Relaxed structures from a DFT study of TaCl5 adsorbed on bare InP(110)

They can include metastable forms and reference structures, such as a clean host or a free molecule. Learned potentials proposed many of the starting structures, and made any amorphous part.

A slab (Cl5In30P30Ta), relaxed in r2SCAN+rVV10 with the first 24 atoms held:
66
Lattice="12.4857 0 0 0 11.7716 0 0 0 30" pbc="T T F"
P 2.082 1.655 5
P 6.243 1.657 5.001
P 10.404 1.655 5
P 2.081 7.543 5.002
P 6.243 7.545 5.001
P 10.405 7.543 5.002
In 0 0.414 5.651
In 4.163 0.413 5.651
In 8.323 0.413 5.651
In 0 6.3 5.651
In 4.162 6.301 5.651
In 8.323 6.301 5.651
In 2.083 2.927 7.23
In 6.243 2.928 7.231
In 10.403 2.927 7.23
In 2.08 8.813 7.234
In 6.243 8.815 7.232
In 10.406 8.813 7.234
P 0 4.403 7.308
P 4.162 4.407 7.311
P 8.323 4.407 7.311
P 0 10.293 7.313
P 4.161 10.292 7.313
P 8.325 10.292 7.313
In 4.15 0.005 9.394
In 8.336 0.005 9.394
P 2.074 1.504 9.392
P 6.243 1.491 9.386
P 10.412 1.504 9.392
In 0 5.89 9.394
In 4.157 5.916 9.378
In 8.328 5.916 9.378
P 2.074 7.398 9.39
P 6.243 7.406 9.391
P 10.412 7.397 9.39
In 0 11.762 9.403
In 6.243 3.028 11.442
P 4.144 4.439 11.441
P 8.342 4.439 11.441
In 2.082 2.939 11.537
In 10.405 2.94 11.536
P 0.001 4.413 11.482
P 0 10.249 11.473
P 4.158 10.269 11.465
P 8.328 10.27 11.466
In 2.087 8.761 11.585
In 6.243 8.78 11.58
In 10.399 8.761 11.584
In 0.001 0.384 13.102
In 4.036 0.361 13.134
In 8.45 0.362 13.133
In 0.001 6.289 13.18
In 4.201 6.205 13.261
In 8.284 6.205 13.26
P 6.243 1.548 13.558
P 2.038 1.679 13.788
P 10.448 1.68 13.787
P 2.099 7.503 13.812
P 10.386 7.501 13.811
P 6.243 7.562 13.8
Cl 4.529 4.124 15.142
Cl 7.949 4.123 15.143
Ta 6.239 2.637 15.979
Cl 4.576 1.128 16.529
Cl 7.9 1.125 16.53
Cl 6.24 3.717 18.004

A slab (Cl5In30P30Ta), relaxed in r2SCAN+rVV10 with the first 24 atoms held:
66
Lattice="12.4857 0 0 0 11.7716 0 0 0 30" pbc="T T F"
P 2.082 1.655 5
P 6.243 1.657 5.001
P 10.404 1.655 5
P 2.081 7.543 5.002
P 6.243 7.545 5.001
P 10.405 7.543 5.002
In 0 0.414 5.651
In 4.163 0.413 5.651
In 8.323 0.413 5.651
In 0 6.3 5.651
In 4.162 6.301 5.651
In 8.323 6.301 5.651
In 2.083 2.927 7.23
In 6.243 2.928 7.231
In 10.403 2.927 7.23
In 2.08 8.813 7.234
In 6.243 8.815 7.232
In 10.406 8.813 7.234
P 0 4.403 7.308
P 4.162 4.407 7.311
P 8.323 4.407 7.311
P 0 10.293 7.313
P 4.161 10.292 7.313
P 8.325 10.292 7.313
In 4.174 0.005 9.394
In 12.473 0.006 9.394
P 2.081 1.491 9.386
P 6.251 1.503 9.392
P 10.397 1.504 9.392
In 4.167 5.916 9.378
In 8.324 5.893 9.396
In 12.481 5.912 9.375
P 2.08 7.404 9.392
P 6.25 7.399 9.389
P 10.399 7.397 9.39
In 8.324 11.761 9.403
In 2.082 3.028 11.441
P 4.181 4.439 11.441
P 12.467 4.439 11.441
In 6.243 2.939 11.536
In 10.405 2.939 11.536
P 8.324 4.414 11.482
P 8.324 10.248 11.472
P 4.166 10.269 11.466
P 12.482 10.27 11.466
In 2.081 8.78 11.581
In 6.236 8.761 11.585
In 10.412 8.761 11.584
In 4.288 0.361 13.134
In 8.324 0.383 13.101
In 12.36 0.361 13.134
In 8.324 6.289 13.181
In 0.039 6.204 13.26
In 4.122 6.204 13.262
P 2.082 1.548 13.555
P 6.287 1.68 13.787
P 10.361 1.68 13.787
P 6.224 7.502 13.812
P 10.424 7.502 13.811
P 2.081 7.561 13.801
Cl 0.374 4.122 15.146
Cl 3.792 4.122 15.145
Ta 2.083 2.632 15.976
Cl 0.421 1.118 16.521
Cl 3.745 1.119 16.52
Cl 2.083 3.699 18.009

A slab (Cl5In30P30Ta), relaxed in r2SCAN+rVV10 with the first 24 atoms held:
66
Lattice="12.4857 0 0 0 11.7716 0 0 0 30" pbc="T T F"
P 2.082 1.655 5
P 6.243 1.657 5.001
P 10.404 1.655 5
P 2.081 7.543 5.002
P 6.243 7.545 5.001
P 10.405 7.543 5.002
In 0 0.414 5.651
In 4.163 0.413 5.651
In 8.323 0.413 5.651
In 0 6.3 5.651
In 4.162 6.301 5.651
In 8.323 6.301 5.651
In 2.083 2.927 7.23
In 6.243 2.928 7.231
In 10.403 2.927 7.23
In 2.08 8.813 7.234
In 6.243 8.815 7.232
In 10.406 8.813 7.234
P 0 4.403 7.308
P 4.162 4.407 7.311
P 8.323 4.407 7.311
P 0 10.293 7.313
P 4.161 10.292 7.313
P 8.325 10.292 7.313
In 4.15 0.005 9.394
In 8.336 0.005 9.394
P 2.074 1.504 9.392
P 6.243 1.491 9.386
P 10.412 1.504 9.392
In 0 5.89 9.393
In 4.157 5.916 9.377
In 8.328 5.916 9.378
P 2.074 7.398 9.39
P 6.243 7.406 9.391
P 10.412 7.398 9.39
In 0 11.762 9.402
In 6.244 3.028 11.443
P 4.144 4.439 11.441
P 8.343 4.44 11.441
In 2.082 2.94 11.536
In 10.405 2.939 11.536
P 0.001 4.414 11.481
P 0.001 10.249 11.472
P 4.158 10.27 11.466
P 8.329 10.27 11.466
In 2.088 8.761 11.584
In 6.243 8.781 11.58
In 10.399 8.762 11.584
In -0.001 0.384 13.101
In 4.037 0.362 13.134
In 8.45 0.362 13.134
In 0.001 6.289 13.179
In 4.204 6.205 13.261
In 8.286 6.205 13.262
P 6.244 1.549 13.561
P 2.037 1.68 13.788
P 10.449 1.681 13.787
P 2.101 7.502 13.811
P 10.387 7.503 13.811
P 6.245 7.563 13.8
Cl 4.538 4.128 15.143
Cl 7.959 4.125 15.142
Ta 6.248 2.64 15.981
Cl 4.586 1.132 16.533
Cl 7.909 1.13 16.532
Cl 6.247 3.723 18.005
